Relaxed structures: Fm-3m CaS(100) on I4/mmm Th2N2Te(102)

4 cells of CaS(100) on 1 of Th2N2Te(102), with [011] along [010]; the film is strained by +1.9% and −4.0% in the plane and +0.5% along its normal. The learned potential PET-MAD placed the film on the substrate, for up to three pairs of terminations. DFT then relaxed up to 6 Å on each side of the interface, with the rest of the substrate held and the rest of the film rigid, and the same atoms of each slab alone.

The interface (28 Ca, 22 N, 28 S, 11 Te and 22 Th atoms), relaxed in r2SCAN+rVV10:
111
Lattice="4.0962 0 0 0 15.4389 0 0 0 51.2" pbc="T T F"
Th 2.046 13.398 6.757
N 4.093 14.288 7.077
Te 0.008 10.719 7.217
N 4.091 6.868 7.265
Th 2.041 7.755 7.788
Th 4.088 4.819 8.441
N 2.047 13.559 8.914
Te 2.05 2.023 8.959
N 2.044 5.804 8.976
Th 4.091 14.576 9.421
Th 2.045 11.517 10.128
N 4.096 4.813 10.7
Te 0.009 8.647 10.66
N 4.095 12.551 10.675
Th 2.04 5.758 11.335
Th 4.093 2.731 11.827
N 2.048 3.748 12.412
N 2.048 11.467 12.412
Te 2.048 15.327 12.412
Th 0 12.434 13.017
Th 2.048 9.414 13.543
N 0 2.661 14.148
Te 0 6.521 14.148
N 0 10.381 14.148
Th 2.048 3.628 14.753
Th 0 0.608 15.279
N 2.048 1.574 15.884
N 2.048 9.294 15.884
Te 2.048 13.153 15.884
Th 0 10.26 16.489
Th 2.048 7.24 17.015
N 0 0.487 17.62
Te 0 4.347 17.62
N 0 8.207 17.62
Th 2.048 1.454 18.225
Th 0 13.873 18.751
N 2.048 7.12 19.356
Te 2.048 10.98 19.356
N 2.048 14.84 19.356
Th 0 8.114 19.963
Th 2.048 5.088 20.521
Te 0.001 2.274 21.134
N 0 6.051 21.13
N 0 13.754 21.072
Th 2.048 14.766 21.647
Th 0 11.695 22.269
N 2.048 12.684 22.735
N 2.048 5.034 22.919
Te 2.048 8.813 22.86
Th 0 6.068 23.422
Th 2.048 3.109 24.163
Te 0 0.16 24.343
N 0 4.071 24.727
N 0 11.985 24.66
Th 2.048 12.847 24.968
S 2.049 6.583 27.03
Ca 0 4.572 27.081
S 2.048 2.62 27.224
Ca 0 8.516 27.195
Ca 0 0.695 27.375
S 2.049 10.453 27.35
S 2.049 14.181 27.59
Ca 0 12.227 27.658
Ca 2.049 6.506 30.046
Ca 2.049 2.692 30.134
S 0.001 4.603 30.099
S 0.001 8.436 30.101
S 0.001 0.753 30.213
Ca 2.049 10.34 30.222
S 0.001 12.29 30.325
Ca 2.049 14.265 30.306
Ca 0.001 0.733 33.044
S 2.049 2.663 33.044
Ca 0.001 4.593 33.044
S 2.049 6.522 33.044
Ca 0.001 8.452 33.044
S 2.049 10.382 33.044
Ca 0.001 12.312 33.044
S 2.049 14.242 33.044
S 0.001 0.733 35.901
Ca 2.049 2.663 35.901
S 0.001 4.593 35.901
Ca 2.049 6.522 35.901
S 0.001 8.452 35.901
Ca 2.049 10.382 35.901
S 0.001 12.312 35.901
Ca 2.049 14.242 35.901
Ca 0.001 0.733 38.758
S 2.049 2.663 38.758
Ca 0.001 4.593 38.758
S 2.049 6.522 38.758
Ca 0.001 8.452 38.758
S 2.049 10.382 38.758
Ca 0.001 12.312 38.758
S 2.049 14.242 38.758
S 0 0.733 41.587
Ca 2.049 2.662 41.623
S 0 4.593 41.587
Ca 2.049 6.522 41.623
S 0 8.452 41.587
Ca 2.049 10.382 41.623
S 0 12.312 41.587
Ca 2.049 14.242 41.623
Ca 0.002 0.731 44.389
Ca 0.002 4.591 44.389
Ca 0.002 8.451 44.389
Ca 0.002 12.31 44.389
S 2.05 2.662 44.472
S 2.05 6.521 44.472
S 2.05 10.381 44.472
S 2.05 14.241 44.472

The strained slab of Fm-3m CaS(100) alone (28 Ca and 28 S atoms), relaxed in r2SCAN+rVV10:
56
Lattice="4.0962 0 0 0 15.4389 0 0 0 30.24" pbc="T T F"
S 2.049 2.678 6.548
S 2.049 6.538 6.548
S 2.049 10.398 6.548
S 2.05 14.257 6.548
Ca 0.001 0.748 6.642
Ca 0.001 4.608 6.642
Ca 0.001 8.468 6.642
Ca 0.002 12.327 6.643
S 0.001 0.749 9.428
Ca 2.049 2.679 9.406
S 0.001 4.609 9.428
Ca 2.049 6.538 9.406
S 0.001 8.468 9.428
Ca 2.049 10.398 9.406
S 0.001 12.328 9.428
Ca 2.049 14.258 9.406
Ca 0.001 0.75 12.264
S 2.049 2.679 12.264
Ca 0.001 4.609 12.264
S 2.049 6.539 12.264
Ca 0.001 8.469 12.264
S 2.049 10.399 12.264
Ca 0.001 12.329 12.264
S 2.049 14.258 12.264
S 0.001 0.75 15.121
Ca 2.049 2.679 15.121
S 0.001 4.609 15.121
Ca 2.049 6.539 15.121
S 0.001 8.469 15.121
Ca 2.049 10.399 15.121
S 0.001 12.329 15.121
Ca 2.049 14.258 15.121
Ca 0.001 0.75 17.978
S 2.049 2.679 17.978
Ca 0.001 4.609 17.978
S 2.049 6.539 17.978
Ca 0.001 8.469 17.978
S 2.049 10.399 17.978
Ca 0.001 12.329 17.978
S 2.049 14.258 17.978
S 0 0.75 20.807
Ca 2.049 2.679 20.843
S 0 4.609 20.807
Ca 2.049 6.539 20.843
S 0 8.469 20.807
Ca 2.049 10.399 20.843
S 0 12.329 20.807
Ca 2.049 14.258 20.843
Ca 0.003 0.748 23.609
Ca 0.003 4.607 23.609
Ca 0.003 8.467 23.609
Ca 0.003 12.327 23.609
S 2.051 2.678 23.692
S 2.051 6.538 23.692
S 2.051 10.398 23.692
S 2.051 14.258 23.692
